Relaxed structures from a DFT study of C on B's site at the intrinsic stacking fault on (111) in BN (F-43m)

They can include metastable forms and reference structures, such as a clean host or a free molecule. Learned potentials proposed many of the starting structures, and made any amorphous part.

A guest at one site (B131CN132, charge +1), relaxed in r2SCAN:
264
Lattice="7.6573 -4.4209 0 0 8.8419 0 0 0 22.9619" pbc="T T T"
N 3.829 -2.211 1.546
N 6.381 -2.211 1.546
N 0 -0.001 1.546
N 2.553 -0.001 1.545
N 5.106 -0.001 1.546
N 1.276 2.21 1.545
N 3.829 2.21 1.545
N 6.381 2.21 1.546
N 0 4.421 1.546
N 2.553 4.421 1.546
N 5.105 4.421 1.546
N 1.276 6.631 1.546
B 5.105 -2.948 2.06
B 1.276 -0.738 2.059
B 3.829 -0.738 2.059
B 6.382 -0.738 2.061
B 0 1.473 2.059
B 2.553 1.473 2.057
B 5.106 1.473 2.059
B 1.276 3.684 2.059
B 3.829 3.684 2.059
B 6.38 3.683 2.061
B 0 5.894 2.06
B 2.553 5.896 2.061
N 5.105 -2.948 3.633
N 1.276 -0.737 3.633
N 3.83 -0.737 3.633
N 6.384 -0.738 3.635
N 0 1.473 3.633
N 2.553 1.473 3.63
N 5.105 1.473 3.633
N 1.277 3.684 3.633
N 3.828 3.684 3.633
N 6.379 3.682 3.635
N 0 5.894 3.633
N 2.553 5.897 3.635
B 2.553 -1.47 4.146
B 5.107 -1.475 4.147
B 1.275 0.736 4.139
B 3.83 0.736 4.139
B 6.383 0.735 4.147
B 0.003 2.945 4.146
B 2.553 2.948 4.139
B 5.102 2.945 4.146
B 7.656 2.946 4.147
B 1.277 5.16 4.147
B 3.829 5.16 4.147
B 6.38 5.156 4.147
N 2.553 -1.463 5.729
N 5.109 -1.474 5.721
N 1.277 0.737 5.717
N 3.829 0.737 5.717
N 6.383 0.734 5.721
N 0.009 2.942 5.729
N 2.553 2.947 5.717
N 5.096 2.942 5.729
N 7.654 2.947 5.721
N 1.278 5.161 5.721
N 3.827 5.161 5.721
N 6.379 5.155 5.721
B 3.831 -2.206 6.236
B 6.384 -2.215 6.236
B 2.553 0.013 6.216
B 5.111 -0.004 6.233
B 1.288 2.204 6.216
B 3.818 2.204 6.216
B 6.378 2.206 6.236
B 0.006 4.42 6.236
B 2.553 4.427 6.233
B 5.1 4.42 6.236
B 7.652 4.417 6.233
B 1.274 6.636 6.236
N 3.827 -2.198 7.805
N 6.394 -2.215 7.805
N 5.11 -0.003 7.806
N 2.553 0.053 7.822
N 1.323 2.184 7.822
N 3.783 2.184 7.822
N 6.369 2.206 7.805
N 0.011 4.412 7.805
N 2.553 4.427 7.806
N 5.095 4.412 7.805
N 7.652 4.418 7.806
N 1.279 6.644 7.805
B 7.65 -2.967 8.337
B 5.105 -2.948 8.33
B 3.85 -0.734 8.337
B 6.391 -0.743 8.329
C 2.553 1.473 8.325
B 5.113 1.454 8.337
B 1.289 3.701 8.337
B 3.816 3.701 8.337
B 6.372 3.678 8.329
B 0 5.894 8.33
B 2.553 5.906 8.329
B 1.256 8.108 8.337
N 2.553 1.473 9.83
N 7.656 -2.951 9.885
N 5.105 -2.948 9.885
N 3.832 -0.737 9.885
N 6.385 -0.739 9.886
N 5.106 1.47 9.885
N 1.279 3.687 9.885
N 3.827 3.687 9.885
N 6.377 3.682 9.886
N 0 5.894 9.885
N 2.553 5.899 9.886
N 1.273 8.105 9.885
B 5.111 -1.477 10.419
B 7.656 -1.473 10.418
B 1.257 0.725 10.409
B 3.848 0.725 10.409
B 6.387 0.733 10.419
B 5.106 2.948 10.418
B 7.652 2.944 10.419
B 2.553 2.97 10.409
B 1.277 5.164 10.419
B 3.829 5.164 10.419
B 6.376 5.154 10.419
B 2.553 7.367 10.418
N 6.381 -3.684 11.982
N 2.553 -1.474 11.981
N 5.105 -1.474 11.982
N 1.28 0.739 11.969
N 3.825 0.739 11.969
N 6.381 0.736 11.982
N 0 2.947 11.981
N 2.553 2.943 11.969
N 5.105 2.947 11.981
N 1.277 5.158 11.982
N 3.829 5.158 11.982
N 0 7.368 11.982
B 5.105 -2.948 12.519
B 3.828 -0.739 12.514
B 6.381 -0.737 12.518
B -0.001 1.475 12.514
B 2.553 1.473 12.51
B 5.106 1.475 12.514
B 1.275 3.684 12.514
B 3.831 3.684 12.514
B 6.382 3.684 12.518
B 0 5.894 12.519
B 2.553 5.893 12.518
B 1.277 8.103 12.514
N 5.105 -2.948 14.082
N 1.276 -0.736 14.079
N 3.829 -0.736 14.079
N 6.382 -0.737 14.082
N 0.001 1.473 14.079
N 2.553 1.473 14.076
N 5.104 1.473 14.079
N 1.277 3.683 14.079
N 3.828 3.683 14.079
N 6.381 3.684 14.082
N 0 5.894 14.082
N 2.553 5.895 14.082
B 6.381 -3.685 14.611
B 2.553 -1.473 14.61
B 5.105 -1.474 14.611
B 1.277 0.737 14.609
B 3.829 0.737 14.609
B 6.381 0.736 14.611
B 0.001 2.947 14.61
B 2.553 2.947 14.609
B 5.105 2.947 14.61
B 1.277 5.158 14.611
B 3.829 5.158 14.611
B 0 7.368 14.611
N 6.382 -3.684 16.166
N 2.553 -1.474 16.166
N 5.105 -1.474 16.166
N 1.277 0.737 16.165
N 3.829 0.737 16.165
N 6.381 0.737 16.166
N 0.001 2.947 16.166
N 2.553 2.947 16.165
N 5.105 2.947 16.166
N 1.277 5.157 16.166
N 3.829 5.157 16.166
N 0.001 7.368 16.166
B 3.829 -2.211 16.69
B 6.381 -2.211 16.69
B 0.001 0 16.69
B 2.553 0 16.69
B 5.105 0 16.69
B 1.277 2.21 16.69
B 3.829 2.21 16.69
B 6.381 2.21 16.69
B 0 4.421 16.69
B 2.553 4.42 16.69
B 5.105 4.421 16.69
B 1.277 6.631 16.69
N 0 0 18.25
N 2.553 0 18.25
N 5.105 0 18.25
N 1.277 2.21 18.25
N 3.829 2.21 18.25
N 2.553 4.42 18.25
N 3.829 -2.211 18.25
N 6.381 -2.211 18.25
N 6.381 2.21 18.25
N 0 4.421 18.25
N 5.105 4.421 18.25
N 1.277 6.631 18.25
B 5.105 -2.948 18.772
B 1.277 -0.737 18.772
B 3.829 -0.737 18.772
B 6.381 -0.737 18.772
B 0 1.473 18.772
B 2.553 1.473 18.772
B 5.105 1.473 18.772
B 1.276 3.684 18.772
B 3.829 3.684 18.772
B 6.381 3.684 18.772
B 0 5.894 18.772
B 2.553 5.894 18.772
N 5.105 -2.948 20.335
N 1.277 -0.737 20.335
N 3.829 -0.737 20.335
N 6.381 -0.737 20.335
N 0 1.473 20.335
N 2.553 1.473 20.335
N 5.105 1.473 20.335
N 1.276 3.684 20.335
N 3.829 3.684 20.335
N 6.381 3.684 20.335
N 0 5.894 20.335
N 2.553 5.894 20.335
B 6.381 -3.684 20.854
B 2.553 -1.474 20.854
B 5.105 -1.474 20.854
B 1.276 0.737 20.854
B 3.829 0.737 20.854
B 6.381 0.737 20.854
B 0 2.947 20.854
B 2.553 2.947 20.854
B 5.105 2.947 20.854
B 1.276 5.157 20.854
B 3.829 5.157 20.854
B 0 7.368 20.854
N 6.381 -3.684 22.421
N 2.553 -1.474 22.421
N 5.105 -1.474 22.421
N 1.276 0.736 22.421
N 3.829 0.736 22.421
N 6.381 0.737 22.421
N 0 2.947 22.421
N 2.553 2.947 22.421
N 5.105 2.947 22.421
N 1.276 5.158 22.421
N 3.829 5.158 22.421
N 0 7.368 22.421
B 3.829 -2.211 22.937
B 6.381 -2.211 22.937
B 0 0 22.938
B 2.553 0 22.937
B 5.105 0 22.938
B 1.276 2.21 22.937
B 3.829 2.21 22.937
B 6.381 2.21 22.937
B 0 4.421 22.937
B 2.553 4.421 22.938
B 5.105 4.421 22.937
B 1.276 6.631 22.937

A guest at one site (B131CN132, charge +1), relaxed in r2SCAN:
264
Lattice="7.6573 -4.4209 0 0 8.8419 0 0 0 22.9619" pbc="T T T"
N 3.827 -2.198 1.553
N 6.394 -2.216 1.553
N 5.11 -0.003 1.553
N 2.553 0.053 1.569
N 1.323 2.183 1.569
N 3.783 2.183 1.569
N 6.369 2.205 1.553
N 0.011 4.412 1.553
N 2.553 4.427 1.553
N 5.095 4.412 1.553
N 7.652 4.417 1.553
N 1.279 6.644 1.553
B 7.65 -2.967 2.085
B 5.105 -2.948 2.077
B 3.85 -0.734 2.085
B 6.391 -0.743 2.077
C 2.553 1.473 2.072
B 5.113 1.454 2.085
B 1.289 3.7 2.085
B 3.816 3.7 2.085
B 6.371 3.678 2.077
B 0 5.894 2.077
B 2.553 5.906 2.077
B 1.256 8.107 2.085
N 7.656 -2.951 3.633
N 5.105 -2.948 3.633
N 3.832 -0.737 3.633
N 6.385 -0.739 3.634
N 2.553 1.473 3.576
N 5.106 1.47 3.633
N 1.279 3.686 3.633
N 3.827 3.686 3.633
N 6.378 3.681 3.634
N 0 5.894 3.633
N 2.553 5.899 3.634
N 1.273 8.105 3.633
B 5.111 -1.477 4.162
B 7.656 -1.473 4.162
B 1.257 0.725 4.152
B 3.848 0.725 4.152
B 6.387 0.733 4.162
B 5.106 2.948 4.162
B 7.652 2.944 4.162
B 2.553 2.969 4.152
B 1.277 5.164 4.162
B 3.829 5.164 4.162
B 6.376 5.154 4.162
B 2.553 7.366 4.162
N 6.381 -3.685 5.714
N 2.553 -1.473 5.713
N 5.106 -1.474 5.714
N 1.282 0.739 5.701
N 3.824 0.739 5.701
N 6.382 0.736 5.714
N 0.001 2.946 5.713
N 2.553 2.941 5.701
N 5.104 2.946 5.713
N 1.277 5.158 5.714
N 3.829 5.158 5.714
N 0 7.368 5.714
B 3.829 -2.211 6.242
B 6.381 -2.211 6.242
B 2.553 -0.001 6.237
B 5.107 -0.001 6.238
B 1.276 2.21 6.237
B 3.83 2.21 6.237
B 6.381 2.21 6.242
B 0.001 4.421 6.242
B 2.553 4.422 6.238
B 5.105 4.421 6.242
B 7.656 4.42 6.238
B 1.276 6.631 6.242
N 3.829 -2.211 7.795
N 6.381 -2.211 7.795
N 0.002 0.001 7.792
N 2.553 0.001 7.791
N 5.103 0.001 7.792
N 1.277 2.21 7.791
N 3.828 2.21 7.791
N 6.381 2.21 7.795
N 0 4.42 7.795
N 2.553 4.419 7.792
N 5.105 4.42 7.795
N 1.277 6.631 7.795
B 5.105 -2.948 8.321
B 1.277 -0.737 8.319
B 3.828 -0.737 8.319
B 6.381 -0.737 8.32
B 0.001 1.473 8.319
B 2.553 1.473 8.318
B 5.105 1.473 8.319
B 1.276 3.683 8.319
B 3.829 3.683 8.319
B 6.382 3.684 8.32
B 0 5.894 8.321
B 2.553 5.894 8.32
N 5.105 -2.948 9.877
N 1.277 -0.737 9.876
N 3.829 -0.737 9.876
N 6.381 -0.737 9.876
N 0.001 1.473 9.876
N 2.553 1.473 9.875
N 5.105 1.473 9.876
N 1.277 3.683 9.876
N 3.829 3.683 9.876
N 6.382 3.684 9.876
N 0 5.894 9.877
N 2.553 5.894 9.876
B 6.382 -3.684 10.405
B 2.553 -1.474 10.405
B 5.105 -1.474 10.405
B 1.277 0.737 10.405
B 3.829 0.737 10.405
B 6.381 0.737 10.405
B 0 2.947 10.405
B 2.553 2.947 10.405
B 5.105 2.947 10.405
B 1.276 5.157 10.405
B 3.829 5.157 10.405
B 0 7.368 10.405
N 6.381 -3.684 11.977
N 2.553 -1.474 11.976
N 5.105 -1.474 11.977
N 1.277 0.736 11.976
N 3.829 0.736 11.976
N 6.381 0.736 11.977
N 0 2.947 11.976
N 2.553 2.947 11.976
N 5.105 2.947 11.976
N 1.276 5.157 11.977
N 3.829 5.157 11.977
N 0 7.368 11.977
B 5.105 -2.948 12.506
B 1.277 -0.737 12.506
B 3.829 -0.737 12.506
B 6.381 -0.737 12.506
B 0 1.473 12.506
B 2.553 1.473 12.506
B 5.105 1.473 12.506
B 1.276 3.684 12.506
B 3.829 3.684 12.506
B 6.381 3.684 12.506
B 0 5.894 12.506
B 2.553 5.894 12.506
N 5.105 -2.948 14.08
N 1.277 -0.737 14.08
N 3.829 -0.737 14.08
N 6.381 -0.737 14.08
N 0 1.473 14.08
N 2.553 1.473 14.08
N 5.105 1.473 14.08
N 1.276 3.684 14.08
N 3.829 3.684 14.08
N 6.381 3.684 14.08
N 0 5.894 14.08
N 2.553 5.894 14.08
B 6.381 -3.685 14.603
B 2.553 -1.474 14.603
B 5.105 -1.474 14.603
B 1.276 0.736 14.603
B 3.829 0.736 14.603
B 6.381 0.736 14.603
B 0 2.947 14.602
B 2.553 2.947 14.603
B 5.105 2.947 14.602
B 1.276 5.157 14.603
B 3.829 5.157 14.603
B 0 7.368 14.603
N 6.381 -3.685 16.168
N 2.553 -1.474 16.168
N 5.105 -1.474 16.168
N 1.276 0.736 16.168
N 3.829 0.736 16.168
N 6.381 0.736 16.168
N 0 2.947 16.168
N 2.553 2.947 16.168
N 5.105 2.947 16.168
N 1.276 5.157 16.168
N 3.829 5.157 16.168
N 0 7.368 16.168
B 3.829 -2.211 16.685
B 6.381 -2.211 16.685
B 0 -0.001 16.685
B 2.553 -0.001 16.685
B 5.105 -0.001 16.685
B 1.276 2.21 16.685
B 3.829 2.21 16.685
B 6.381 2.21 16.685
B 0 4.421 16.685
B 2.553 4.421 16.685
B 5.105 4.421 16.685
B 1.276 6.631 16.685
N 3.829 -2.211 18.255
N 6.381 -2.211 18.255
N 2.553 -0.001 18.254
N 5.106 -0.001 18.255
N 1.276 2.21 18.254
N 3.829 2.21 18.254
N 6.381 2.21 18.255
N 0 4.421 18.255
N 2.553 4.421 18.255
N 5.105 4.421 18.255
N 1.276 6.631 18.255
N 0 8.841 18.255
B 5.105 -2.948 18.77
B 3.829 -0.738 18.769
B 6.382 -0.738 18.77
B 0 1.473 18.769
B 2.553 1.473 18.767
B 5.106 1.473 18.769
B 1.276 3.684 18.769
B 3.829 3.684 18.769
B 6.38 3.683 18.77
B 0 5.894 18.77
B 2.553 5.895 18.77
B 1.276 8.104 18.769
N 5.105 -2.948 20.343
N 1.276 -0.737 20.342
N 3.83 -0.737 20.342
N 6.384 -0.739 20.345
N 0 1.472 20.342
N 2.553 1.473 20.339
N 5.105 1.472 20.342
N 1.277 3.684 20.342
N 3.828 3.684 20.342
N 6.379 3.682 20.345
N 0 5.894 20.343
N 2.553 5.897 20.345
B 1.275 0.736 20.848
B 3.83 0.736 20.848
B 2.553 2.948 20.848
B 2.553 -1.471 20.856
B 5.107 -1.475 20.856
B 6.383 0.735 20.856
B 0.003 2.945 20.856
B 5.102 2.945 20.856
B 7.655 2.946 20.856
B 1.277 5.16 20.856
B 3.829 5.16 20.856
B 6.379 5.156 20.856
N 2.553 -1.464 22.439
N 5.109 -1.474 22.43
N 1.277 0.737 22.426
N 3.829 0.737 22.426
N 6.383 0.733 22.43
N 0.009 2.942 22.439
N 2.553 2.946 22.426
N 5.096 2.942 22.439
N 7.654 2.947 22.43
N 1.278 5.16 22.43
N 3.827 5.16 22.43
N 6.379 5.154 22.43
B 3.831 -2.206 22.946
B 6.384 -2.215 22.946
B 2.553 0.013 22.926
B 5.111 -0.004 22.942
B 1.288 2.204 22.926
B 3.818 2.204 22.926
B 6.378 2.206 22.946
B 0.005 4.42 22.946
B 2.553 4.427 22.942
B 5.1 4.42 22.946
B 7.652 4.417 22.942
B 1.274 6.636 22.946

A guest at one site (B131CN132, charge +1), relaxed in r2SCAN:
264
Lattice="7.6573 -4.4209 0 0 8.8419 0 0 0 22.9619" pbc="T T T"
B 6.394 -2.194 0.001
B 2.561 -0.019 0.001
B 1.264 2.227 0.001
B 6.361 2.213 0.001
B 5.097 4.402 0.001
B 1.298 6.634 0.001
N 3.833 -2.213 1.55
N 6.384 -2.208 1.549
N 0.001 0 1.492
N 2.554 -0.003 1.549
N 5.105 0 1.549
N 1.275 2.213 1.549
N 3.825 2.208 1.55
N 6.378 2.211 1.549
N 0.001 4.425 1.55
N 2.553 4.421 1.549
N 5.104 4.418 1.549
N 1.28 6.632 1.549
B 5.104 -2.947 2.078
B 1.296 -0.748 2.068
B 3.835 -0.74 2.078
B 6.382 -0.73 2.078
B 0.001 1.496 2.068
B 2.554 1.474 2.078
B 5.099 1.47 2.078
B 1.277 3.691 2.078
B 3.823 3.681 2.078
B 6.362 3.673 2.068
B 0.001 5.893 2.078
B 2.559 5.891 2.078
N 5.106 -2.948 3.629
N 1.272 -0.734 3.617
N 3.829 -0.737 3.629
N 6.382 -0.736 3.629
N 0.001 1.468 3.617
N 2.552 1.473 3.629
N 5.105 1.474 3.629
N 1.277 3.685 3.629
N 3.829 3.684 3.629
N 6.387 3.687 3.617
N 0.001 5.896 3.629
N 2.553 5.895 3.629
B 6.381 -3.684 4.152
B 2.554 -1.474 4.154
B 5.106 -1.473 4.158
B 1.277 0.737 4.152
B 3.829 0.737 4.158
B 6.381 0.737 4.158
B 0.001 2.949 4.154
B 2.553 2.947 4.158
B 5.104 2.947 4.154
B 1.277 5.158 4.158
B 3.829 5.157 4.158
B 0.001 7.367 4.152
N 6.382 -3.685 5.707
N 2.551 -1.473 5.708
N 5.105 -1.474 5.711
N 1.276 0.736 5.707
N 3.829 0.737 5.711
N 6.382 0.737 5.711
N 0.001 2.945 5.708
N 2.553 2.947 5.711
N 5.107 2.948 5.708
N 1.277 5.158 5.711
N 3.829 5.158 5.711
N 0.001 7.369 5.707
B 3.829 -2.21 6.236
B 6.382 -2.211 6.235
B 0.001 0 6.235
B 2.553 0 6.235
B 5.105 0 6.237
B 1.277 2.21 6.235
B 3.829 2.211 6.236
B 6.382 2.211 6.235
B 0.001 4.421 6.236
B 2.553 4.421 6.237
B 5.106 4.421 6.235
B 1.276 6.632 6.235
N 3.829 -2.21 7.793
N 6.382 -2.211 7.792
N 0.001 0 7.792
N 2.553 0 7.792
N 5.105 0 7.793
N 1.277 2.21 7.792
N 3.83 2.211 7.793
N 6.382 2.211 7.792
N 0.001 4.42 7.793
N 2.553 4.421 7.793
N 5.106 4.421 7.792
N 1.276 6.632 7.792
B 5.105 -2.947 8.316
B 1.277 -0.737 8.316
B 3.829 -0.737 8.317
B 6.382 -0.737 8.317
B 0.001 1.474 8.316
B 2.553 1.474 8.316
B 5.106 1.474 8.317
B 1.277 3.684 8.317
B 3.829 3.684 8.317
B 6.382 3.684 8.316
B 0.001 5.895 8.316
B 2.553 5.895 8.317
N 5.105 -2.947 9.876
N 1.277 -0.737 9.876
N 3.829 -0.737 9.876
N 6.382 -0.737 9.876
N 0.001 1.474 9.876
N 2.553 1.474 9.876
N 5.106 1.474 9.876
N 1.277 3.684 9.876
N 3.829 3.684 9.876
N 6.382 3.684 9.876
N 0.001 5.895 9.876
N 2.553 5.895 9.876
B 6.382 -3.684 10.402
B 2.553 -1.473 10.402
B 5.105 -1.474 10.402
B 1.277 0.737 10.402
B 3.829 0.737 10.402
B 6.382 0.737 10.402
B 0.001 2.947 10.402
B 2.553 2.947 10.402
B 5.105 2.947 10.402
B 1.277 5.158 10.402
B 3.829 5.158 10.402
B 0.001 7.368 10.402
N 6.382 -3.684 11.978
N 2.553 -1.474 11.978
N 5.105 -1.474 11.978
N 1.277 0.737 11.978
N 3.829 0.737 11.978
N 6.382 0.737 11.978
N 0.001 2.947 11.978
N 2.553 2.947 11.978
N 5.105 2.947 11.978
N 1.277 5.158 11.978
N 3.829 5.158 11.978
N 0.001 7.368 11.978
B 5.105 -2.947 12.504
B 1.277 -0.737 12.504
B 3.829 -0.737 12.504
B 6.382 -0.737 12.504
B 0.001 1.474 12.504
B 2.553 1.474 12.504
B 5.105 1.474 12.504
B 1.277 3.684 12.504
B 3.829 3.684 12.504
B 6.382 3.684 12.504
B 0.001 5.895 12.504
B 2.553 5.895 12.504
N 5.105 -2.947 14.082
N 1.277 -0.737 14.082
N 3.829 -0.737 14.082
N 6.382 -0.737 14.082
N 0.001 1.474 14.082
N 2.553 1.474 14.082
N 5.105 1.474 14.082
N 1.277 3.684 14.082
N 3.829 3.684 14.082
N 6.381 3.684 14.082
N 0.001 5.895 14.082
N 2.553 5.895 14.082
B 6.381 -3.684 14.601
B 2.553 -1.474 14.602
B 5.105 -1.474 14.602
B 1.277 0.737 14.601
B 3.829 0.737 14.602
B 6.382 0.737 14.602
B 0.001 2.948 14.602
B 2.553 2.947 14.602
B 5.105 2.947 14.602
B 1.277 5.158 14.602
B 3.829 5.158 14.602
B 0.001 7.368 14.601
N 6.381 -3.684 16.17
N 2.554 -1.474 16.171
N 5.105 -1.474 16.171
N 1.277 0.737 16.17
N 3.829 0.737 16.171
N 6.382 0.737 16.171
N 0.001 2.948 16.171
N 2.553 2.947 16.171
N 5.105 2.947 16.171
N 1.277 5.158 16.171
N 3.829 5.158 16.171
N 0.001 7.368 16.17
B 3.83 -2.211 16.686
B 6.381 -2.21 16.684
B 0.001 0 16.682
B 2.554 0 16.684
B 5.105 0 16.686
B 1.277 2.211 16.684
B 3.828 2.21 16.686
B 6.381 2.21 16.684
B 0.001 4.422 16.686
B 2.553 4.421 16.686
B 5.105 4.421 16.684
B 1.277 6.631 16.684
N 3.832 -2.212 18.261
N 6.382 -2.21 18.258
N 0.001 0 18.255
N 2.553 -0.001 18.258
N 5.105 0 18.258
N 1.276 2.211 18.258
N 3.827 2.209 18.261
N 6.381 2.211 18.258
N 0.001 4.424 18.261
N 2.553 4.421 18.258
N 5.105 4.42 18.258
N 1.277 6.632 18.258
B 5.108 -2.949 18.771
B 1.278 -0.737 18.764
B 3.831 -0.738 18.772
B 6.382 -0.735 18.772
B 0.001 1.475 18.764
B 2.55 1.472 18.771
B 5.103 1.473 18.772
B 1.277 3.686 18.772
B 3.827 3.683 18.772
B 6.38 3.683 18.764
B 0.001 5.898 18.771
B 2.555 5.894 18.772
N 1.276 -0.737 20.342
N 3.831 -0.74 20.346
N 6.383 -0.734 20.346
N 0.001 1.473 20.342
N 5.102 1.473 20.346
N 1.275 3.687 20.346
N 3.827 3.681 20.346
N 6.382 3.684 20.342
N 2.556 5.894 20.346
N 5.114 -2.952 20.355
N 2.544 1.469 20.355
N 0.001 5.905 20.355
B 6.393 -3.691 20.842
B 1.265 0.73 20.842
B 0.001 7.381 20.842
B 2.559 -1.477 20.858
B 5.111 -1.474 20.862
B 3.826 0.733 20.862
B 6.38 0.742 20.862
B 2.548 2.947 20.862
B 5.1 2.944 20.858
B 0.001 2.954 20.858
B 1.279 5.163 20.862
B 3.832 5.154 20.862
N 6.428 -3.711 22.447
N 2.558 -1.477 22.431
N 5.116 -1.482 22.43
N 1.231 0.71 22.447
N 3.817 0.732 22.43
N 6.384 0.75 22.43
N 2.543 2.939 22.43
N 5.1 2.944 22.431
N 0.001 2.953 22.431
N 1.274 5.171 22.43
N 3.842 5.153 22.43
N 0.001 7.422 22.447
C 0.001 0 22.95
B 3.839 -2.216 22.954
B 5.105 0 22.955
B 3.819 2.205 22.954
B 0.001 4.432 22.954
B 2.553 4.421 22.955
